Relaxed structures: F-43m NiMnSb(100) on Fm-3m TiC(100)

1 cell of NiMnSb(100) on 2 of TiC(100), with [01-1] along [001]; the film is strained by +4.3% and +4.3% in the plane and −4.7% along its normal. The learned potential PET-MAD placed the film on the substrate, for up to three pairs of terminations. DFT then relaxed up to 6 Å on each side of the interface, with the rest of the substrate held and the rest of the film rigid, and the same atoms of each slab alone.

The interface (12 C, 4 Mn, 4 Ni, 4 Sb and 12 Ti atoms), relaxed in r2SCAN+rVV10:
36
Lattice="3.0589 3.0589 0 -3.0589 3.0589 0 0 0 35.84" pbc="T T F"
C -0.001 3.059 6.726
C 3.058 3.059 6.726
Ti 1.528 1.53 6.827
Ti 1.528 4.589 6.827
Ti -0.001 0.002 8.916
C 1.528 1.529 8.9
Ti -0.001 3.061 8.916
C 1.528 4.588 8.9
Ti -1.53 1.532 11.061
Ti 1.528 1.532 11.061
C 0 3.058 11.053
C 3.058 3.058 11.053
Ti -0.001 0.001 13.21
C -1.53 1.531 13.223
C 1.529 1.531 13.219
Ti -0.001 3.06 13.224
C -0.001 0.001 15.384
Ti -1.531 1.531 15.362
Ti 1.528 1.531 15.356
C -0.001 3.06 15.383
Ti -0.001 0.002 17.442
C -1.531 1.531 17.525
C 1.528 1.531 17.529
Ti -0.001 3.061 17.494
Ni 1.526 1.534 19.376
Mn -0.004 0.005 20.721
Sb -0.004 3.064 20.676
Ni -1.534 1.535 22.11
Sb -0.004 0.005 23.546
Mn -0.005 3.064 23.518
Ni 1.525 1.535 24.963
Mn -0.005 0.006 26.361
Sb -0.005 3.064 26.361
Ni -1.534 1.535 27.758
Sb -0.005 0.006 29.156
Mn -0.005 3.064 29.156

The strained slab of F-43m NiMnSb(100) alone (4 Mn, 4 Ni and 4 Sb atoms), relaxed in r2SCAN+rVV10:
12
Lattice="3.0589 3.0589 0 -3.0589 3.0589 0 0 0 23.04" pbc="T T F"
Ni 1.523 1.537 6.744
Sb -0.006 3.066 7.918
Mn -0.006 0.008 7.995
Ni -1.535 1.537 9.383
Sb -0.006 0.007 10.822
Mn -0.005 3.066 10.759
Ni 1.524 1.536 12.219
Mn -0.005 0.006 13.616
Sb -0.005 3.065 13.616
Ni -1.534 1.536 15.014
Sb -0.005 0.006 16.411
Mn -0.005 3.065 16.411

The interface (12 C, 4 Mn, 4 Ni, 4 Sb and 12 Ti atoms), relaxed in r2SCAN+rVV10:
36
Lattice="3.0589 3.0589 0 -3.0589 3.0589 0 0 0 35.84" pbc="T T F"
C -0.001 3.059 6.544
C 3.058 3.059 6.544
Ti 1.528 1.53 6.644
Ti 1.528 4.589 6.644
Ti -0.001 0.002 8.733
C 1.528 1.529 8.717
Ti -0.001 3.061 8.733
C 1.528 4.588 8.717
Ti -1.53 1.532 10.878
Ti 1.528 1.532 10.878
C 0 3.058 10.87
C 3.058 3.058 10.87
C 1.529 1.529 13.047
Ti -0.001 3.058 13.018
Ti 3.058 3.058 13.022
C 1.529 4.588 13.039
C -0.001 3.057 15.213
Ti -1.53 4.586 15.151
Ti 1.529 4.586 15.159
C -0.001 6.116 15.21
Ti -0.001 3.056 17.248
C 1.529 4.585 17.332
Ti -0.001 6.115 17.269
C -1.53 4.585 17.423
Mn -1.53 4.584 19.467
Sb 1.529 4.584 19.534
Ni 0 3.054 20.823
Sb -1.53 4.582 22.3
Mn 1.529 4.582 22.38
Ni 0 6.111 23.723
Mn -1.53 4.582 25.173
Sb 1.529 4.582 25.173
Ni 0 3.052 26.57
Sb -1.53 4.582 27.968
Mn 1.529 4.582 27.968
Ni 0 6.111 29.366

The strained slab of F-43m NiMnSb(100) alone (4 Mn, 4 Ni and 4 Sb atoms), relaxed in r2SCAN+rVV10:
12
Lattice="3.0589 3.0589 0 -3.0589 3.0589 0 0 0 23.04" pbc="T T F"
Sb -1.526 1.529 6.528
Mn -1.526 4.588 6.61
Ni 0.003 3.059 7.996
Mn -1.527 1.53 9.351
Sb -1.527 4.588 9.427
Ni -3.057 3.06 10.819
Sb -1.527 1.531 12.219
Mn -1.527 4.589 12.219
Ni 0.002 3.06 13.616
Mn -1.527 1.531 15.014
Sb -1.527 4.589 15.014
Ni -3.057 3.06 16.411
